Relaxed structures from a DFT study of Sb on Al's site in ScAl7N8 (Cm)

They can include metastable forms and reference structures, such as a clean host or a free molecule. Learned potentials proposed many of the starting structures, and made any amorphous part.

A periodic cell (Al27N32SbSc4, charge +2), relaxed in r2SCAN:
64
Lattice="-5.0116 6.3218 5.4805 5.0116 6.3218 -5.4805 -5.0257 6.3218 -5.484" pbc="T T T"
Al 0.077 10.989 -8.254
N -0.645 9.495 -7.422
Al -2.513 9.415 -7.309
Sb -2.461 12.645 -7.307
N -0.443 12.644 -7.306
Al 0.019 6.323 -5.465
N 1.977 6.323 -5.463
Al -4.994 9.484 -5.463
N -3.04 9.489 -5.472
Sc -0.012 9.489 -5.487
N 2.056 9.495 -5.491
Al -4.995 15.806 -5.463
N -3.041 15.801 -5.472
N -3.007 12.645 -5.395
Al -2.469 7.88 -4.558
Al 2.562 7.931 -4.614
N -0.593 7.814 -4.512
N -5.608 7.991 -4.498
N -5.612 10.953 -4.484
Al -2.465 11.029 -4.489
N -0.594 11.164 -4.499
N -5.611 14.337 -4.484
Al -2.465 14.261 -4.489
N -5.608 17.299 -4.497
Al -0.055 4.734 -2.752
N 1.895 4.685 -2.773
Al -0.056 7.911 -2.751
Al -4.935 7.978 -2.774
N 1.895 7.96 -2.773
N -3.053 4.733 -2.732
N -3.053 7.914 -2.732
Al -4.999 11.049 -2.727
N -3.094 11.046 -2.714
Al 0.018 11.09 -2.729
Al -4.999 14.241 -2.727
N -3.093 14.243 -2.714
Al -2.49 6.323 -1.851
N -0.588 6.323 -1.939
N -5.657 9.473 -1.942
N -0.643 12.645 -1.939
Al -2.44 3.159 -1.824
N -0.529 3.154 -1.824
Al -2.44 9.488 -1.823
N -0.529 9.492 -1.824
Al -7.525 9.553 -1.829
Al -7.46 12.645 -1.836
N -5.546 12.645 -1.83
Al -2.52 12.644 -1.845
N -2.985 6.323 0.013
Sc -0.103 6.323 0.036
Sc -5.025 9.478 -0.007
N -2.957 9.473 -0.01
N -7.967 12.644 -0.015
Al -4.91 6.323 0.094
Al -2.45 11.036 0.866
Al -7.48 11.087 0.923
Al -2.462 4.713 0.955
N -5.605 7.803 0.982
Al -2.462 7.933 0.954
N -5.604 11.153 0.968
N -3.089 4.766 2.75
N -3.088 7.88 2.75
Al -4.994 7.877 2.751
Sc -5.007 6.323 5.465

A periodic cell (Al27N32SbSc4), relaxed in r2SCAN:
64
Lattice="-5.0116 6.3218 5.4805 5.0116 6.3218 -5.4805 -5.0257 6.3218 -5.484" pbc="T T T"
Sc -0.028 12.645 -10.945
Al 0.164 11.024 -8.224
N -0.643 9.517 -7.431
Sb -2.43 12.644 -7.362
Al -2.534 9.462 -7.332
Al 0.036 6.323 -5.477
N 1.99 6.323 -5.46
Al -4.981 9.468 -5.453
N -3.033 9.504 -5.488
Sc -0.011 9.519 -5.495
N 2.063 9.501 -5.493
Al -4.981 15.821 -5.452
N -3.033 15.786 -5.488
N -3.119 12.645 -5.389
N -0.588 7.821 -4.561
Al -2.45 7.904 -4.59
Al 2.534 7.94 -4.565
N -5.614 7.989 -4.459
N -5.582 10.924 -4.472
Al -2.491 11.077 -4.512
N -0.595 11.191 -4.493
Al -2.491 14.212 -4.512
N -5.581 14.365 -4.472
N -5.614 17.301 -4.459
N -2.959 4.621 -2.8
N 1.768 4.626 -2.808
Al -0.125 4.74 -2.759
Al -0.125 7.905 -2.759
N -2.959 8.025 -2.799
N 1.768 8.02 -2.807
Al -4.848 7.944 -2.743
Al -4.982 11.038 -2.725
N -3.081 11.066 -2.706
Al 0.03 11.092 -2.727
N -3.08 14.223 -2.706
Al -4.982 14.251 -2.725
N -0.717 6.322 -1.976
N -5.654 9.451 -1.95
Al -2.712 6.323 -1.854
Al -7.545 9.506 -1.851
N -0.624 12.645 -1.923
Al -2.416 3.127 -1.824
N -0.527 3.124 -1.804
N -4.741 6.323 -1.776
Al -2.416 9.519 -1.824
N -0.527 9.522 -1.804
Al -7.459 12.644 -1.831
N -5.544 12.645 -1.839
Al -2.503 12.644 -1.835
Sc -0.204 6.323 -0.008
Sc -5.022 9.449 -0.014
N -2.949 9.466 -0.014
N -7.98 12.645 -0.014
Al -4.795 6.323 0.093
N -2.848 6.323 0.136
Al -2.477 11.028 0.915
Al -7.461 11.064 0.89
N -5.599 11.147 0.919
Al -2.421 4.695 0.985
N -5.605 7.776 0.988
Al -2.421 7.951 0.985
N -3.075 4.761 2.768
Al -4.981 7.875 2.754
N -3.074 7.884 2.769

A periodic cell (Al27N32SbSc4, charge -2), relaxed in r2SCAN:
64
Lattice="-5.0116 6.3218 5.4805 5.0116 6.3218 -5.4805 -5.0257 6.3218 -5.484" pbc="T T T"
Al 0.077 11.029 -8.221
Al -2.534 9.452 -7.354
N -0.654 9.491 -7.428
Sb -2.813 12.643 -7.203
Al 0.025 6.322 -5.479
N 1.981 6.322 -5.458
Sc 4.972 6.322 -5.46
Al -4.991 9.495 -5.456
N -3.041 9.516 -5.489
Sc -0.005 9.505 -5.491
N 2.06 9.543 -5.515
Al -4.991 15.792 -5.456
N -3.041 15.772 -5.489
N -3.084 12.644 -4.967
N -0.621 7.811 -4.572
Al -2.479 7.903 -4.582
Al 2.532 7.972 -4.587
N -5.624 8.004 -4.49
N -5.598 10.957 -4.491
N -0.579 11.155 -4.465
N -5.598 14.33 -4.491
N -5.624 17.283 -4.49
Al -2.468 11.053 -4.421
Al -2.468 14.234 -4.421
N 1.754 4.445 -2.941
N 1.754 8.198 -2.941
N -3.05 4.606 -2.825
Al -0.099 4.772 -2.76
Al -0.099 7.871 -2.76
N -3.05 8.038 -2.825
Al -4.934 7.936 -2.741
Al -4.981 11.044 -2.745
Al 0.041 11.077 -2.712
Al -4.981 14.244 -2.745
N -3.088 11.021 -2.629
N -3.088 14.266 -2.629
N -0.93 6.322 -2.051
Al -2.815 6.322 -1.87
Al -7.545 9.514 -1.873
N -5.665 9.474 -1.948
N -0.635 12.644 -1.926
N -0.545 3.142 -1.801
Al -2.435 3.175 -1.818
N -4.821 6.322 -1.803
Al -2.434 9.469 -1.818
N -0.545 9.502 -1.801
Al -7.456 12.643 -1.82
N -5.543 12.644 -1.839
Al -2.52 12.644 -1.837
Sc -0.071 6.322 -0.116
N -2.951 9.422 -0.035
Sc -5.016 9.461 -0.011
N -8.007 12.644 -0.014
Al -4.895 6.322 0.068
N -2.959 6.322 0.133
Al -2.479 10.994 0.893
Al -7.491 11.062 0.898
N -5.633 11.154 0.908
Al -2.439 4.735 0.973
N -5.59 7.81 1.015
Al -2.439 7.909 0.973
N -3.071 4.792 2.782
Al -4.97 7.888 2.768
N -3.071 7.851 2.782

A periodic cell (Al27N32SbSc4, charge -4), relaxed in r2SCAN:
64
Lattice="-5.0116 6.3218 5.4805 5.0116 6.3218 -5.4805 -5.0257 6.3218 -5.484" pbc="T T T"
Al -0.009 11.059 -8.156
N -0.608 9.417 -7.43
Al -2.536 9.455 -7.353
Sb -2.74 12.048 -7.356
N -3.023 6.309 -5.471
Sc -0.001 9.502 -5.48
N 2.06 9.527 -5.495
Al -5.004 15.779 -5.464
N -3.061 15.813 -5.452
Al 0.035 6.326 -5.448
Sc 4.952 6.342 -5.436
N -3.05 9.403 -5.427
Al -4.979 9.483 -5.425
N -2.935 12.724 -5.171
N -0.611 7.814 -4.555
Al -2.475 7.857 -4.551
Al -2.45 11.071 -4.552
Al 2.512 7.957 -4.489
N -5.573 10.97 -4.462
N -0.553 11.172 -4.458
N -5.544 14.275 -4.505
Al -2.423 14.283 -4.474
N -5.594 17.272 -4.481
N -5.64 8.012 -4.43
N 1.512 3.941 -3.339
N 1.747 8.315 -2.897
N -3.091 4.651 -2.753
Al -0.03 7.925 -2.76
N -3.07 8.008 -2.817
Al -4.949 14.211 -2.753
Al -0.063 4.792 -2.71
Al -4.952 7.97 -2.674
Al -4.959 11.033 -2.706
N -3.059 11.053 -2.714
Al 0.086 11.094 -2.709
N -3.057 14.255 -2.673
N -0.893 6.412 -1.993
Al -2.398 9.472 -1.911
Al -2.483 12.649 -1.863
N -0.6 12.666 -1.922
Al -2.449 3.172 -1.801
Al -2.799 6.356 -1.814
Al -7.511 9.518 -1.816
N -5.605 9.51 -1.824
N -0.528 9.547 -1.822
Al -7.423 12.622 -1.775
N -5.507 12.63 -1.809
N -0.578 3.135 -1.74
N -4.899 6.374 -1.737
Sc 0.055 6.264 -0.155
N -2.803 9.358 -0.158
N -3.017 12.63 -0.002
Al -4.895 6.36 0.108
N -2.968 6.307 0.156
Sc -4.835 9.565 0.182
Al -2.438 10.952 0.852
Al -7.536 11.072 0.949
Al -2.426 4.726 0.998
N -5.541 7.867 1.044
Al -2.389 7.896 0.98
N -5.712 11.232 0.967
N -3.027 4.808 2.81
N -3.011 7.776 2.815
Al -4.902 7.943 2.791

A periodic cell (Al27N32SbSc4, charge -3, atomic moments summing to 0.5 μB), relaxed in r2SCAN:
64
Lattice="-5.0116 6.3218 5.4805 5.0116 6.3218 -5.4805 -5.0257 6.3218 -5.484" pbc="T T T"
Al 0.012 11.069 -8.175
Al -2.538 9.435 -7.392
N -0.634 9.451 -7.448
Sb -2.797 12.157 -7.323
N -3.009 6.323 -5.48
Al 0.036 6.331 -5.455
N 1.998 6.301 -5.463
N -3.032 9.465 -5.475
Sc -0.024 9.521 -5.502
N 2.041 9.51 -5.461
Al -4.993 15.78 -5.462
Sc 4.965 6.346 -5.438
Al -4.978 9.487 -5.429
N -3.055 15.811 -5.444
N -2.949 12.723 -5.162
N -0.59 7.832 -4.554
Al -2.464 7.883 -4.576
Al 2.519 7.939 -4.499
N -5.573 10.967 -4.463
Al -2.445 11.087 -4.51
N -0.556 11.18 -4.457
N -5.548 14.283 -4.505
Al -2.427 14.286 -4.453
N -5.593 17.278 -4.487
N -5.636 8.017 -4.437
N 1.551 4.003 -3.288
N -3.085 4.643 -2.752
Al -0.049 7.897 -2.75
N -3.058 8.022 -2.84
N 1.811 8.132 -2.804
Al -4.958 14.223 -2.751
Al -0.071 4.788 -2.719
Al -4.935 7.979 -2.689
Al -4.96 11.036 -2.707
N -3.058 11.057 -2.7
Al 0.08 11.096 -2.708
N -3.065 14.257 -2.656
N -0.906 6.394 -2.001
Al -2.391 9.472 -1.909
N -0.605 12.662 -1.917
Al -2.452 3.17 -1.783
Al -2.803 6.356 -1.831
Al -7.501 9.49 -1.795
N -5.607 9.506 -1.833
N -0.507 9.527 -1.832
Al -7.428 12.605 -1.789
N -5.514 12.636 -1.816
Al -2.488 12.652 -1.845
N -0.576 3.143 -1.742
N -4.886 6.382 -1.748
N -2.818 9.357 -0.154
Sc 0.016 6.271 -0.141
N -2.961 6.298 0.146
Al -4.89 6.364 0.107
Sc -4.859 9.555 0.156
Al -2.432 10.937 0.835
Al -7.527 11.081 0.948
Al -2.426 4.72 0.997
N -5.548 7.865 1.044
Al -2.393 7.888 0.969
N -5.699 11.229 0.957
N -3.032 4.757 2.807
N -3.023 7.77 2.797
Al -4.918 7.933 2.793

A periodic cell (Al27N32SbSc4, charge -1, atomic moments summing to 0.6 μB), relaxed in r2SCAN:
64
Lattice="-5.0116 6.3218 5.4805 5.0116 6.3218 -5.4805 -5.0257 6.3218 -5.484" pbc="T T T"
Al 0.103 11.028 -8.224
N -0.661 9.502 -7.434
Al -2.544 9.451 -7.343
Sb -2.701 12.643 -7.256
Al 0.02 6.322 -5.479
N 1.975 6.322 -5.453
Sc 4.971 6.322 -5.459
Al -4.998 9.486 -5.455
N -3.049 9.514 -5.486
Sc -0.018 9.512 -5.498
N 2.052 9.528 -5.502
Al -4.997 15.802 -5.454
N -3.048 15.774 -5.487
N -3.099 12.644 -5.089
N -0.621 7.818 -4.575
Al -2.48 7.903 -4.588
Al 2.523 7.96 -4.578
N -5.63 8 -4.477
N -5.6 10.951 -4.486
N -0.591 11.168 -4.474
N -5.599 14.336 -4.486
N -5.63 17.287 -4.477
Al -2.481 11.054 -4.441
Al -2.481 14.234 -4.441
N 1.747 4.514 -2.888
N 1.747 8.129 -2.888
N -3.017 4.619 -2.81
Al -0.127 4.744 -2.774
Al -0.127 7.9 -2.774
N -3.016 8.025 -2.81
Al -4.908 7.937 -2.743
Al -4.993 11.042 -2.736
Al 0.028 11.085 -2.716
Al -4.993 14.246 -2.735
N -3.096 11.036 -2.65
N -3.096 14.251 -2.65
N -0.822 6.322 -2.027
N -5.672 9.463 -1.953
Al -2.769 6.322 -1.863
Al -7.555 9.514 -1.863
N -0.641 12.644 -1.923
N -0.549 3.133 -1.803
Al -2.437 3.156 -1.814
N -4.816 6.322 -1.795
Al -2.437 9.487 -1.814
N -0.548 9.51 -1.802
Al -7.465 12.644 -1.823
N -5.552 12.644 -1.838
Al -2.524 12.644 -1.829
Sc -0.108 6.322 -0.069
N -2.96 9.437 -0.022
Sc -5.029 9.453 -0.018
N -8.009 12.644 -0.014
Al -4.866 6.322 0.076
N -2.926 6.322 0.124
Al -2.488 11.005 0.902
Al -7.492 11.062 0.892
N -5.633 11.148 0.905
Al -2.44 4.723 0.976
N -5.602 7.797 1.007
Al -2.44 7.92 0.976
N -3.081 4.782 2.775
Al -4.983 7.881 2.764
N -3.081 7.862 2.775

A periodic cell (Al27N32SbSc4, charge +1, atomic moments summing to 0.7 μB), relaxed in r2SCAN:
64
Lattice="-5.0116 6.3218 5.4805 5.0116 6.3218 -5.4805 -5.0257 6.3218 -5.484" pbc="T T T"
Al 0.105 11.001 -8.235
N -0.633 9.494 -7.419
Sb -2.42 12.645 -7.369
Al -2.512 9.415 -7.321
N -0.271 12.644 -7.272
Al 0.033 6.323 -5.462
N 1.99 6.323 -5.455
Sc 5.004 6.323 -5.48
Al -4.985 9.482 -5.458
N -3.031 9.49 -5.474
Sc -0.003 9.495 -5.483
N 2.065 9.507 -5.503
Al -4.984 15.807 -5.458
N -3.031 15.799 -5.474
N -3.01 12.645 -5.384
Al -2.463 7.884 -4.567
Al 2.558 7.949 -4.593
N -0.595 7.814 -4.527
N -5.6 7.996 -4.481
N -5.594 10.952 -4.481
Al -2.461 11.049 -4.497
N -0.581 11.168 -4.489
Al -2.461 14.241 -4.497
N -5.594 14.337 -4.481
N -5.6 17.293 -4.481
N 1.843 4.579 -2.816
Al -0.054 4.721 -2.759
Al -0.055 7.925 -2.759
Al -4.907 7.966 -2.754
N 1.842 8.067 -2.817
N -3.021 4.716 -2.745
N -3.021 7.929 -2.745
Al -4.985 11.047 -2.725
N -3.082 11.048 -2.71
Al 0.032 11.091 -2.724
Al -4.985 14.242 -2.725
N -3.082 14.242 -2.71
N -0.592 6.323 -1.954
Al -2.502 6.323 -1.852
N -5.645 9.473 -1.938
N -0.633 12.645 -1.93
N -0.53 3.14 -1.812
Al -2.429 3.154 -1.826
Al -2.429 9.492 -1.826
N -0.53 9.506 -1.813
Al -7.524 9.552 -1.841
Al -7.451 12.645 -1.83
N -5.535 12.645 -1.827
Al -2.51 12.645 -1.84
N -2.944 6.323 0.031
Sc -0.085 6.323 0.02
Sc -5.016 9.473 -0.002
N -2.947 9.461 -0.022
N -7.978 12.645 -0.015
Al -4.877 6.323 0.095
Al -2.453 11.018 0.888
Al -7.475 11.084 0.914
Al -2.442 4.714 0.958
N -5.593 7.799 0.992
Al -2.442 7.931 0.958
N -5.607 11.154 0.953
N -3.074 4.782 2.753
Al -4.979 7.876 2.757
N -3.073 7.864 2.753

A periodic cell (Al27N32SbSc4, charge +2), relaxed in r2SCAN:
64
Lattice="-5.0116 6.3218 5.4805 5.0116 6.3218 -5.4805 -5.0257 6.3218 -5.484" pbc="T T T"
Al 0.018 11.056 -8.203
N -0.638 9.482 -7.415
Al -2.523 9.477 -7.324
Al -2.445 12.642 -7.302
N -0.533 12.641 -7.295
Al -2.522 15.806 -7.322
Sb -0.015 6.325 -5.465
N 2.034 6.321 -5.467
Al -4.994 9.482 -5.469
N -3.048 9.492 -5.473
N 2.06 9.475 -5.481
Sc -0.001 9.552 -5.493
N -2.976 12.642 -5.491
Al -4.994 15.803 -5.468
N -3.048 15.793 -5.471
Al -2.549 7.926 -4.518
N -5.576 7.982 -4.499
Al 2.597 7.965 -4.507
N -5.616 10.96 -4.51
Al -2.482 11.087 -4.55
N -0.603 11.17 -4.485
Al -2.482 14.197 -4.55
N -5.616 14.324 -4.511
N -5.575 17.303 -4.498
N -0.63 7.895 -4.436
Al -4.972 10.983 -2.786
Al -4.972 14.3 -2.788
N -3.091 4.72 -2.712
Al 0.048 4.74 -2.665
N 1.941 4.754 -2.731
Al -4.995 7.906 -2.722
N -3.091 7.919 -2.711
Al 0.05 7.899 -2.662
N 1.942 7.886 -2.729
N -3.082 11.053 -2.726
Al 0.024 11.077 -2.735
N -3.083 14.231 -2.726
N -0.626 6.319 -1.953
N -5.649 9.48 -1.932
Al -7.535 12.641 -1.875
N -5.583 12.642 -1.931
Al -2.464 12.642 -1.9
N -0.603 12.642 -1.92
N -0.53 3.15 -1.824
Al -2.441 3.154 -1.825
Al -2.516 6.32 -1.842
Al -2.442 9.485 -1.824
N -0.529 9.49 -1.823
Al -4.985 6.32 0.03
N -3.033 6.319 0.013
Sc -0.018 6.32 -0.002
Sc -5.014 9.413 -0.011
N -2.953 9.487 0
Sc -9.989 12.643 -0.006
N -7.884 12.642 -0.006
Al -2.469 4.729 0.939
Al -2.468 7.91 0.938
N -5.615 7.791 0.996
Al -7.559 11.037 0.963
Al -2.415 10.998 0.972
N -5.644 11.075 1.043
N -3.084 4.743 2.748
Al -4.987 7.885 2.745
N -3.084 7.895 2.747

A periodic cell (Al27N32SbSc4), relaxed in r2SCAN:
64
Lattice="-5.0116 6.3218 5.4805 5.0116 6.3218 -5.4805 -5.0257 6.3218 -5.484" pbc="T T T"
Al 0.029 11.034 -8.17
N -0.647 9.46 -7.406
Al -2.527 9.482 -7.339
Al -2.463 12.642 -7.323
N -0.552 12.642 -7.308
Al -2.528 15.802 -7.339
N 2.614 6.322 -5.463
N 2.061 9.447 -5.478
Al -4.975 9.493 -5.482
N -3.052 9.509 -5.495
Sc -0.019 9.463 -5.474
N -2.968 12.642 -5.499
Al -4.976 15.791 -5.484
N -3.054 15.775 -5.496
Al -2.478 11.081 -4.557
Al -2.478 14.203 -4.557
Al -2.626 7.903 -4.528
Al 2.68 7.941 -4.519
N -5.48 8.053 -4.451
N -5.623 10.955 -4.548
N -0.6 11.147 -4.535
N -5.624 14.33 -4.548
N -5.481 17.231 -4.451
N -0.758 7.905 -4.391
N 1.929 4.757 -2.752
N 1.929 7.884 -2.752
Al -5.018 11.028 -2.799
Al 0.029 11.057 -2.781
Al -5.018 14.257 -2.799
N -3.098 4.721 -2.673
Al 0.013 4.738 -2.696
Al -4.982 7.929 -2.689
N -3.097 7.919 -2.675
Al 0.014 7.902 -2.696
N -3.096 11.068 -2.734
N -3.095 14.217 -2.734
N -5.736 12.643 -2.097
N -0.534 12.642 -2.039
N -0.619 6.32 -1.932
N -5.659 9.503 -1.925
Al -7.604 12.643 -1.896
Al -2.403 12.642 -1.876
Al -2.451 3.14 -1.823
N -0.538 3.137 -1.822
Al -2.508 6.32 -1.833
Al -2.453 9.5 -1.823
N -0.54 9.503 -1.823
Al -4.992 6.32 0.012
N -3.041 6.32 0.016
Sc -0.01 6.321 0.004
Sc -5.033 9.499 0.007
N -2.952 9.516 0.002
N -8 12.641 -0.032
Sb -5.008 12.638 -0.037
Sc -0.144 12.643 -0.015
Al -2.471 4.714 0.924
N -5.612 7.814 0.947
Al -2.472 7.926 0.924
Al -2.333 11.022 0.96
Al -7.641 11.057 0.954
N -5.774 11.054 1.093
N -3.104 4.71 2.714
Al -4.982 7.905 2.7
N -3.104 7.931 2.714

A periodic cell (Al27N32SbSc4, charge -4), relaxed in r2SCAN:
64
Lattice="-5.0116 6.3218 5.4805 5.0116 6.3218 -5.4805 -5.0257 6.3218 -5.484" pbc="T T T"
Al -0.027 11.041 -8.117
N -0.679 9.45 -7.398
Al -2.54 9.46 -7.311
Al -2.489 12.644 -7.269
N -0.596 12.643 -7.265
Al -2.538 15.824 -7.314
Sc 0.016 9.232 -5.463
Al -4.991 9.422 -5.476
N -3.107 9.484 -5.506
N 2.128 9.46 -5.473
N -3.107 15.8 -5.511
Al -4.989 15.86 -5.48
Sb 0.517 6.338 -5.377
N -2.987 12.643 -5.449
Sc -5.084 12.643 -5.283
N -5.598 10.835 -4.557
Al -2.436 11.021 -4.593
N -0.558 11.107 -4.608
Al -2.432 14.266 -4.594
N -5.6 14.451 -4.557
Al -2.66 7.904 -4.484
Al 2.631 7.909 -4.533
N -5.495 7.984 -4.417
N -5.488 17.298 -4.417
N -0.964 8.198 -4.125
Al -5.008 11.039 -2.777
N -3.056 11.03 -2.778
Al 0.018 11.03 -2.839
Al -5.006 14.247 -2.774
N -3.054 14.257 -2.781
N 1.964 4.748 -2.699
Al 0.022 4.763 -2.673
Al 0.021 7.874 -2.676
N 1.962 7.894 -2.698
N -3.184 4.755 -2.592
Al -5.04 7.922 -2.638
N -3.183 7.892 -2.594
N -5.844 12.643 -2.625
N -0.527 12.643 -2.142
Al -2.393 12.643 -1.97
N -5.689 9.515 -1.919
Al -7.529 12.641 -1.947
N -0.516 3.091 -1.773
Al -2.412 3.174 -1.835
Al -2.502 6.322 -1.785
N -0.602 6.32 -1.81
Al -2.419 9.472 -1.829
N -0.522 9.545 -1.779
N -7.994 12.64 -0.053
N -2.286 12.633 -0.105
Sc -0.135 12.642 -0.078
Al -4.966 6.319 0.024
N -2.889 9.508 0.012
Sc -5.002 9.733 0.021
N -3.003 6.322 0.064
N -5.566 7.853 0.87
Al -2.43 4.699 0.959
Al -2.432 7.943 0.96
Al -2.369 11.049 0.953
Al -7.671 11.055 0.999
N -5.983 10.733 1.374
Al -4.992 7.934 2.642
N -3.132 4.688 2.716
N -3.131 7.951 2.718

A periodic cell (Al27N32SbSc4, charge -3, atomic moments summing to 0.6 μB), relaxed in r2SCAN:
64
Lattice="-5.0116 6.3218 5.4805 5.0116 6.3218 -5.4805 -5.0257 6.3218 -5.484" pbc="T T T"
Al 0.013 11.033 -8.128
N -0.678 9.458 -7.422
Al -2.537 9.464 -7.331
Al -2.466 12.638 -7.306
N -0.57 12.638 -7.291
Al -2.536 15.815 -7.33
Sc 0.012 9.263 -5.473
N 2.123 9.444 -5.462
Al -4.966 9.457 -5.455
N -3.073 9.487 -5.51
N -2.94 12.639 -5.484
Al -4.965 15.82 -5.453
N -3.072 15.792 -5.508
N 2.663 6.316 -5.436
Sc -5.015 12.638 -5.38
Al -2.404 11.029 -4.603
N -0.534 11.118 -4.595
Al -2.406 14.248 -4.601
Al -2.603 7.898 -4.483
Al 2.689 7.937 -4.507
N -5.6 10.903 -4.541
N -5.601 14.373 -4.542
N -5.465 8.017 -4.42
N -5.465 17.261 -4.419
N -0.875 8.142 -4.16
Al -4.981 11.022 -2.77
N -3.023 11.012 -2.807
Al 0.015 11.039 -2.817
Al -4.984 14.254 -2.771
N -3.027 14.265 -2.804
N 1.936 4.755 -2.735
N 1.937 7.879 -2.735
N -3.138 4.737 -2.607
Al 0.01 4.727 -2.649
Al -4.999 7.921 -2.649
N -3.14 7.896 -2.606
Al 0.01 7.909 -2.647
N -5.809 12.638 -2.378
N -0.556 12.639 -2.082
N -5.69 9.496 -1.943
Al -7.579 12.639 -1.902
Al -2.43 12.638 -1.917
N -0.513 3.096 -1.758
Al -2.413 3.153 -1.822
Al -2.489 6.316 -1.797
N -0.592 6.317 -1.845
Al -2.409 9.479 -1.824
N -0.51 9.54 -1.755
Sb -4.631 12.635 -0.423
Al -4.959 6.318 0.013
N -3.003 6.317 0.047
N -2.888 9.511 0.017
Sc -4.998 9.69 0.006
N -8.004 12.639 -0.023
Sc -0.135 12.639 -0.041
Al -2.448 4.7 0.943
N -5.548 7.839 0.887
Al -2.449 7.933 0.943
Al -2.322 11.018 0.973
Al -7.612 11.059 0.997
N -5.878 10.83 1.311
N -3.125 4.702 2.716
Al -4.998 7.917 2.664
N -3.126 7.932 2.717

A periodic cell (Al27N32SbSc4, charge -1, atomic moments summing to 0.5 μB), relaxed in r2SCAN:
64
Lattice="-5.0116 6.3218 5.4805 5.0116 6.3218 -5.4805 -5.0257 6.3218 -5.484" pbc="T T T"
Al 0.017 11.036 -8.154
N -0.667 9.466 -7.411
Al -2.537 9.48 -7.338
Al -2.468 12.642 -7.317
N -0.562 12.642 -7.301
Al -2.537 15.804 -7.338
N 2.619 6.32 -5.473
Sc -0.013 9.355 -5.475
Al -4.976 9.478 -5.477
N -3.056 9.491 -5.493
N 2.081 9.451 -5.474
N -2.949 12.642 -5.488
Al -4.976 15.806 -5.477
N -3.056 15.793 -5.493
Sc -5.022 12.642 -5.428
Al -2.454 11.06 -4.571
N -0.578 11.115 -4.565
Al -2.454 14.224 -4.571
Al -2.616 7.88 -4.515
Al 2.673 7.941 -4.522
N -5.619 10.933 -4.545
N -5.619 14.351 -4.546
N -5.484 8.038 -4.442
N -5.483 17.246 -4.441
N -0.786 7.876 -4.324
Al -5.016 11.017 -2.788
Al 0.021 11.046 -2.803
N -3.081 11.058 -2.753
N -3.082 14.226 -2.753
Al -5.017 14.267 -2.789
N -3.115 4.728 -2.656
Al 0.002 4.753 -2.676
N 1.923 4.761 -2.749
Al -4.994 7.926 -2.673
N -3.116 7.912 -2.656
Al 0.002 7.887 -2.676
N 1.923 7.879 -2.749
N -5.773 12.642 -2.211
N -0.539 12.642 -2.067
N -0.618 6.32 -1.867
N -5.679 9.496 -1.93
Al -7.613 12.642 -1.907
Al -2.402 12.642 -1.9
Al -2.449 3.145 -1.82
N -0.538 3.131 -1.813
Al -2.508 6.32 -1.812
Al -2.449 9.495 -1.82
N -0.538 9.51 -1.813
Sb -4.895 12.641 -0.181
Al -4.992 6.32 0.017
N -3.04 6.32 0.032
N -2.931 9.511 0.007
Sc -5.024 9.607 0.005
N -8.03 12.642 -0.048
Sc -0.151 12.642 -0.03
Al -2.47 4.71 0.927
N -5.59 7.847 0.916
Al -2.47 7.93 0.927
Al -2.338 11.022 0.958
Al -7.627 11.082 0.966
N -5.797 11.087 1.156
N -3.118 4.704 2.712
Al -4.991 7.916 2.677
N -3.118 7.936 2.712

A periodic cell (Al27N32SbSc4, charge +1, atomic moments summing to 0.7 μB), relaxed in r2SCAN:
64
Lattice="-5.0116 6.3218 5.4805 5.0116 6.3218 -5.4805 -5.0257 6.3218 -5.484" pbc="T T T"
Al 0.026 11.044 -8.191
N -0.642 9.471 -7.417
Al -2.525 9.476 -7.333
Al -2.455 12.642 -7.315
N -0.542 12.642 -7.309
Al -2.525 15.807 -7.334
N 2.289 6.32 -5.455
Al -4.981 9.483 -5.482
N -3.045 9.493 -5.485
Sc -0.017 9.503 -5.486
N 2.052 9.462 -5.485
N -2.972 12.642 -5.498
Al -4.981 15.801 -5.483
N -3.044 15.792 -5.485
Al -2.482 11.082 -4.558
Al -2.482 14.202 -4.559
Al -2.573 7.905 -4.529
N -5.538 8.016 -4.478
Al 2.634 7.965 -4.506
N -5.623 10.949 -4.543
N -0.604 11.159 -4.514
N -5.623 14.334 -4.543
N -5.538 17.267 -4.478
N -0.681 7.884 -4.413
Al -5.001 11.004 -2.806
Al 0.025 11.067 -2.763
Al -5.001 14.279 -2.806
N -3.091 4.722 -2.702
Al 0.031 4.74 -2.679
N 1.935 4.752 -2.737
Al -4.986 7.918 -2.71
N -3.091 7.918 -2.702
Al 0.031 7.9 -2.679
N 1.935 7.888 -2.737
N -3.093 11.059 -2.736
N -3.093 14.225 -2.737
N -5.676 12.642 -2.065
N -0.578 12.642 -1.982
N -0.624 6.32 -1.939
N -5.655 9.491 -1.936
Al -7.573 12.642 -1.893
Al -2.439 12.642 -1.904
Al -2.45 3.147 -1.829
N -0.537 3.141 -1.826
Al -2.512 6.32 -1.841
Al -2.45 9.493 -1.828
N -0.537 9.499 -1.826
Al -4.99 6.32 0.015
N -3.04 6.32 0.009
Sc -0.015 6.32 0
Sc -5.03 9.459 -0.005
N -2.96 9.5 -0.004
N -7.968 12.642 -0.026
Sb -4.969 12.643 -0.035
Sc -0.057 12.642 -0.01
Al -2.474 4.722 0.923
Al -2.474 7.918 0.924
N -5.615 7.803 0.967
Al -2.378 10.997 0.974
Al -7.584 11.058 0.952
N -5.692 11.079 1.067
N -3.098 4.727 2.724
Al -4.986 7.896 2.717
N -3.098 7.914 2.724
